Relaxed structures: I4/mmm BaO2(001) on I-42d CuGaSe2(110)

6 cells of BaO2(001) on 2 of CuGaSe2(110), with [100] along [1-10]; the film is strained by +4.4% and −2.9% in the plane and −0.2% along its normal. The learned potential PET-MAD placed the film on the substrate, for up to three pairs of terminations. DFT then relaxed up to 6 Å on each side of the interface, with the rest of the substrate held and the rest of the film rigid, and the same atoms of each slab alone.

The interface (36 Ba, 24 Cu, 24 Ga, 72 O and 48 Se atoms), relaxed in r2SCAN+rVV10:
204
Lattice="4.6083 6.4309 0 -8.9742 6.4309 0 0 0 57.6" pbc="T T F"
Se -3.401 2.473 7.24
Se -5.584 8.904 7.24
Se -7.938 5.701 7.582
Se -1.146 5.7 7.582
Cu -1.494 3.41 8.185
Ga -5.898 6.819 8.16
Ga 0.893 6.819 8.16
Cu -3.676 9.841 8.185
Cu -6.474 9.459 9.382
Cu 0.317 9.459 9.382
Se 0.098 2.423 9.594
Se -4.485 5.522 9.59
Se 2.306 5.522 9.59
Ga -2.25 6.434 9.579
Ga 4.541 6.435 9.579
Se -2.085 8.853 9.594
Ga -1.067 3.226 11.55
Cu -5.586 6.423 11.535
Cu 1.205 6.423 11.535
Se -5.537 8.832 11.526
Se 1.254 8.832 11.526
Ga -3.25 9.657 11.55
Se -7.863 5.647 11.57
Se -1.071 5.647 11.57
Cu 0 0 13.528
Se 0.021 2.399 13.544
Ga -4.487 3.215 13.528
Ga 2.304 3.215 13.528
Se -4.448 5.639 13.513
Se 2.343 5.639 13.513
Cu -2.183 6.431 13.528
Se -2.161 8.83 13.544
Se -3.356 2.424 15.522
Cu -1.091 3.215 15.506
Se -1.07 5.615 15.491
Ga -5.579 6.431 15.506
Ga 1.213 6.431 15.506
Se -5.539 8.855 15.522
Cu -3.274 9.646 15.506
Se -3.253 12.045 15.491
Ga 0 0 17.484
Se 0.039 2.424 17.469
Cu -4.487 3.215 17.484
Cu 2.304 3.215 17.484
Se -4.466 5.615 17.5
Se 2.326 5.615 17.5
Ga -2.183 6.431 17.484
Se -2.144 8.855 17.469
Se -5.557 8.83 19.447
Se 1.234 8.83 19.447
Ga -1.091 3.215 19.462
Se -7.843 5.639 19.477
Se -1.052 5.639 19.477
Cu -5.579 6.431 19.462
Cu 1.213 6.431 19.462
Ga -3.274 9.646 19.462
Cu 0 0 21.44
Ga -4.487 3.215 21.44
Ga 2.304 3.215 21.44
Se -4.448 5.639 21.425
Se 2.343 5.639 21.425
Cu -2.183 6.431 21.44
Se 0.021 2.399 21.455
Se -2.161 8.83 21.455
Se -3.356 2.424 23.433
Cu -1.091 3.215 23.418
Se -1.07 5.615 23.403
Ga -5.579 6.431 23.418
Ga 1.213 6.431 23.418
Se -5.539 8.855 23.433
Cu -3.274 9.646 23.418
Se -3.253 12.045 23.403
Se 0.041 2.436 25.377
Se -4.461 5.608 25.412
Se 2.357 5.592 25.397
Ga -8.954 6.444 25.397
Ga -2.182 6.431 25.38
Se -2.175 8.852 25.382
Cu -6.653 9.614 25.445
Cu 0.093 9.634 25.4
Se -0.989 5.659 27.342
Se 1.254 8.78 27.323
Ga -1.085 3.24 27.379
Se -7.795 5.604 27.368
Cu 1.32 6.357 27.397
Ga -3.396 9.612 27.35
Cu -5.462 6.322 27.488
Se -5.636 8.759 27.459
Ga -4.784 3.606 28.736
Cu 4.22 6.507 28.846
Cu -2.513 6.648 28.803
Se -0.064 2.37 29.36
Ga 2.188 3.316 29.409
Se -2.207 8.923 29.366
Se 2.172 5.662 29.48
Se -4.482 5.734 29.585
O -6.036 9.059 31.033
O 1.609 8.52 31.949
O -4.341 12.797 31.925
O -0.643 5.261 31.965
O -3.57 7.393 31.996
O -1.319 10.589 31.998
O -6.693 9.597 32.262
Ba -6.275 6.79 32.541
Ba -3.922 10.102 32.516
Ba -0.433 2.582 32.651
Ba -3.298 4.77 32.681
Ba 1.974 5.932 32.676
Ba -1.021 7.931 32.684
O 1.615 8.528 33.436
O -4.293 12.775 33.414
O -0.645 5.254 33.451
O -3.704 7.483 33.467
O -1.369 10.621 33.478
O -0.251 2.611 35.31
O -3.309 4.736 35.315
O 1.997 5.75 35.311
O -6.312 6.961 35.305
O -0.988 7.952 35.316
O -4.081 10.095 35.305
Ba -0.67 5.281 36.044
Ba -3.652 7.424 36.036
Ba -1.358 10.639 36.038
Ba -4.327 12.773 36.015
Ba 1.637 8.5 36.058
Ba -6.635 9.557 36.161
O -0.319 2.599 36.79
O -3.31 4.742 36.79
O 1.985 5.814 36.79
O -6.301 6.886 36.79
O -1.006 7.958 36.79
O -3.997 10.101 36.79
O -0.662 5.279 38.7
O -3.653 7.423 38.7
O 1.642 8.495 38.7
O -6.645 9.566 38.7
O -1.349 10.638 38.7
O -4.341 12.782 38.7
Ba -0.318 2.6 39.446
Ba -3.309 4.744 39.446
Ba 1.986 5.816 39.446
Ba -6.301 6.887 39.446
Ba -1.005 7.959 39.446
Ba -3.997 10.103 39.446
O -0.662 5.278 40.191
O -3.654 7.422 40.191
O 1.642 8.494 40.191
O -6.645 9.566 40.191
O -1.349 10.637 40.191
O -4.341 12.781 40.191
O -0.318 2.6 42.101
O -3.31 4.743 42.101
O 1.986 5.815 42.101
O -6.301 6.887 42.101
O -1.005 7.959 42.101
O -3.997 10.102 42.101
Ba -0.662 5.28 42.847
Ba -3.653 7.423 42.847
Ba 1.643 8.495 42.847
Ba -6.644 9.567 42.847
Ba -1.349 10.639 42.847
Ba -4.34 12.782 42.847
O -0.319 2.599 43.592
O -3.31 4.742 43.592
O 1.985 5.814 43.592
O -6.301 6.886 43.592
O -1.006 7.958 43.592
O -3.997 10.101 43.592
O -0.662 5.279 45.502
O -3.653 7.423 45.502
O 1.642 8.495 45.502
O -6.645 9.566 45.502
O -1.349 10.638 45.502
O -4.341 12.782 45.502
Ba -0.323 2.596 46.236
Ba -3.315 4.74 46.236
Ba 1.981 5.812 46.236
Ba -6.306 6.884 46.236
Ba -1.011 7.956 46.236
Ba -4.002 10.099 46.236
O -0.667 5.281 46.981
O -3.658 7.425 46.981
O 1.637 8.496 46.981
O -6.65 9.568 46.981
O -1.354 10.64 46.981
O -4.346 12.784 46.981
O -0.324 2.596 48.865
O -3.315 4.74 48.865
O 1.98 5.812 48.865
O -6.307 6.884 48.865
O -1.011 7.955 48.865
O -4.003 10.099 48.865
Ba -0.667 5.269 49.601
Ba -3.658 7.413 49.601
Ba 1.637 8.485 49.601
Ba -6.65 9.556 49.601
Ba -1.354 10.628 49.601
Ba -4.346 12.772 49.601
O -0.323 2.591 50.36
O -3.315 4.735 50.36
O 1.981 5.807 50.36
O -6.306 6.879 50.36
O -1.011 7.95 50.36
O -4.002 10.094 50.36

The strained slab of I4/mmm BaO2(001) alone (36 Ba and 72 O atoms), relaxed in r2SCAN+rVV10:
108
Lattice="4.6083 6.4309 0 -8.9742 6.4309 0 0 0 32" pbc="T T F"
O -0.666 5.277 6.774
O -3.658 7.421 6.774
O 1.637 8.493 6.774
O -6.649 9.565 6.774
O -1.354 10.637 6.774
O -4.345 12.78 6.774
Ba -0.322 2.598 7.545
Ba -3.314 4.742 7.545
Ba 1.982 5.813 7.545
Ba -6.305 6.885 7.545
Ba -1.01 7.957 7.545
Ba -4.001 10.1 7.545
O -0.667 5.279 8.263
O -3.659 7.423 8.263
O 1.637 8.494 8.263
O -6.65 9.566 8.263
O -1.354 10.638 8.263
O -4.346 12.781 8.263
O -0.323 2.602 10.167
O -3.314 4.745 10.167
O 1.981 5.817 10.167
O -6.306 6.889 10.167
O -1.01 7.961 10.168
O -4.002 10.104 10.167
Ba -0.665 5.28 10.904
Ba -3.657 7.423 10.904
Ba 1.639 8.495 10.904
Ba -6.648 9.567 10.904
Ba -1.353 10.639 10.904
Ba -4.344 12.783 10.904
O -0.321 2.601 11.644
O -3.312 4.745 11.644
O 1.984 5.817 11.644
O -6.303 6.888 11.644
O -1.008 7.96 11.644
O -3.999 10.104 11.644
O -0.664 5.282 13.554
O -3.655 7.425 13.554
O 1.64 8.497 13.554
O -6.647 9.569 13.554
O -1.351 10.641 13.554
O -4.343 12.784 13.554
Ba -0.32 2.603 14.3
Ba -3.311 4.746 14.3
Ba 1.984 5.818 14.3
Ba -6.303 6.89 14.3
Ba -1.007 7.962 14.3
Ba -3.999 10.105 14.3
O -0.664 5.281 15.045
O -3.656 7.424 15.045
O 1.64 8.496 15.045
O -6.647 9.568 15.045
O -1.352 10.64 15.045
O -4.343 12.783 15.045
O -0.32 2.602 16.955
O -3.312 4.746 16.955
O 1.984 5.817 16.955
O -6.303 6.889 16.955
O -1.007 7.961 16.955
O -3.999 10.105 16.955
Ba -0.664 5.282 17.701
Ba -3.655 7.426 17.701
Ba 1.641 8.498 17.701
Ba -6.646 9.569 17.701
Ba -1.351 10.641 17.701
Ba -4.342 12.785 17.701
O -0.321 2.601 18.446
O -3.312 4.745 18.446
O 1.984 5.817 18.446
O -6.303 6.888 18.446
O -1.008 7.96 18.446
O -3.999 10.104 18.446
O -0.664 5.282 20.356
O -3.655 7.425 20.356
O 1.64 8.497 20.356
O -6.647 9.569 20.356
O -1.351 10.641 20.356
O -4.343 12.784 20.356
Ba -0.325 2.599 21.09
Ba -3.317 4.742 21.09
Ba 1.979 5.814 21.09
Ba -6.308 6.886 21.09
Ba -1.013 7.958 21.09
Ba -4.004 10.101 21.09
O -0.669 5.283 21.835
O -3.66 7.427 21.835
O 1.635 8.499 21.835
O -6.652 9.571 21.835
O -1.356 10.642 21.835
O -4.348 12.786 21.835
O -0.326 2.599 23.719
O -3.317 4.742 23.719
O 1.978 5.814 23.719
O -6.309 6.886 23.719
O -1.013 7.958 23.719
O -4.005 10.101 23.719
Ba -0.669 5.272 24.455
Ba -3.66 7.415 24.455
Ba 1.635 8.487 24.455
Ba -6.652 9.559 24.455
Ba -1.356 10.631 24.455
Ba -4.348 12.774 24.455
O -0.325 2.594 25.214
O -3.317 4.737 25.214
O 1.979 5.809 25.214
O -6.308 6.881 25.214
O -1.013 7.953 25.214
O -4.004 10.097 25.214
